Relaxed surfaces of AgS2 (Pnnm)

Miller indices refer to the conventional cell with roughly a = 5.0 Å, b = 6.2 Å, c = 3.8 Å. A slab's termination, or an adsorbate's site, needn't be the most stable one. Unless it was free, the lattice is the bulk crystal's, which may come from another functional.

A (010) slab (4 Ag and 8 S atoms), relaxed in r2SCAN:
12
Lattice="3.8914 0 0 0 4.9874 0 0 0 24.9534" pbc="T T F"
S 1.946 1.552 7.165
Ag 0 4.966 7.872
S 1.946 3.239 8.276
S 0 0.88 10.365
Ag 1.946 2.572 10.89
S 0 4.247 11.543
S 1.946 1.753 13.411
Ag 0 0.078 14.064
S 1.946 3.374 14.589
S 0 0.745 16.677
Ag 1.946 2.472 17.081
S 0 4.046 17.789

A (010) slab with O added as an adsorbate (8 Ag, 1 O and 16 S atoms), relaxed in r2SCAN with the first 12 atoms held:
25
Lattice="3.8914 4.9874 0 -3.8914 4.9874 0 0 0 24.9534" pbc="T T F"
S -1.946 6.54 5.915
S 1.946 6.54 5.915
Ag 0 4.966 6.622
Ag 0 9.953 6.622
S -1.946 3.239 7.026
S 1.946 3.239 7.026
S 0 0.88 9.115
S 0 5.867 9.115
Ag -1.946 2.572 9.64
Ag 1.946 2.572 9.64
S 0 4.247 10.293
S 0 9.235 10.293
S -1.91 6.745 12.219
S 1.928 6.736 12.191
Ag -0.001 0.121 12.822
Ag 0.014 5.038 12.841
S -1.961 3.39 13.348
S 1.982 3.376 13.412
S 0.039 0.922 15.364
S 0.091 5.657 15.517
Ag -1.964 2.566 15.841
Ag -1.771 7.482 15.805
S 0.042 9.233 16.515
S -0.36 4.339 17.005
O 0.84 3.547 17.448

A (010) slab with O added as an adsorbate (8 Ag, 1 O and 16 S atoms), relaxed in r2SCAN with the first 12 atoms held:
25
Lattice="3.8914 4.9874 0 -3.8914 4.9874 0 0 0 24.9534" pbc="T T F"
S -1.946 6.54 5.915
S 1.946 6.54 5.915
Ag 0 4.966 6.622
Ag 0 9.953 6.622
S -1.946 3.239 7.026
S 1.946 3.239 7.026
S 0 0.88 9.115
S 0 5.867 9.115
Ag -1.946 2.572 9.64
Ag 1.946 2.572 9.64
S 0 4.247 10.293
S 0 9.235 10.293
S -1.943 6.749 12.204
S 1.943 6.749 12.204
Ag 0 0.103 12.844
Ag 0 5.088 12.842
S -1.943 3.393 13.375
S 1.943 3.393 13.375
S 0 5.832 15.43
S 0 0.782 15.551
Ag -1.886 2.522 15.871
Ag 1.886 2.522 15.871
S 0 4.159 16.573
S 0 9.026 16.667
O 0 9.292 18.115

A (010) slab with OH added as an adsorbate (8 Ag, 1 H, 1 O and 16 S atoms), relaxed in r2SCAN with the first 12 atoms held:
26
Lattice="3.8914 4.9874 0 -3.8914 4.9874 0 0 0 24.9534" pbc="T T F"
S -1.946 6.54 5.915
S 1.946 6.54 5.915
Ag 0 4.966 6.622
Ag 0 9.953 6.622
S -1.946 3.239 7.026
S 1.946 3.239 7.026
S 0 0.88 9.115
S 0 5.867 9.115
Ag -1.946 2.572 9.64
Ag 1.946 2.572 9.64
S 0 4.247 10.293
S 0 9.235 10.293
S -1.958 6.742 12.199
S 1.958 6.747 12.19
Ag -0.024 0.077 12.822
Ag -0.002 5.092 12.842
S -1.95 3.388 13.372
S 1.929 3.389 13.372
S 0.122 5.863 15.436
S 0.271 0.673 15.495
Ag -1.704 2.405 15.734
Ag -1.852 7.513 15.869
S 0.075 4.159 16.574
S -0.127 9.269 16.927
H 1.825 4.799 17.728
O 2.754 4.996 18.005

A (010) slab (8 Ag and 16 S atoms), relaxed in r2SCAN with the first 12 atoms held:
24
Lattice="3.8914 4.9874 0 -3.8914 4.9874 0 0 0 24.9534" pbc="T T F"
S -1.946 6.54 5.915
S 1.946 6.54 5.915
Ag 0 4.966 6.622
Ag 0 9.953 6.622
S -1.946 3.239 7.026
S 1.946 3.239 7.026
S 0 0.88 9.115
S 0 5.867 9.115
Ag -1.946 2.572 9.64
Ag 1.946 2.572 9.64
S 0 4.247 10.293
S 0 9.235 10.293
S -1.941 6.747 12.187
S 1.945 6.747 12.188
Ag 0.003 0.093 12.826
Ag 0 5.074 12.838
S -1.947 3.389 13.354
S 1.951 3.391 13.352
S 0.012 0.768 15.454
S 0.013 5.758 15.462
Ag -1.93 2.494 15.859
Ag -1.935 7.481 15.859
S 0.014 4.066 16.568
S 0.012 9.052 16.56
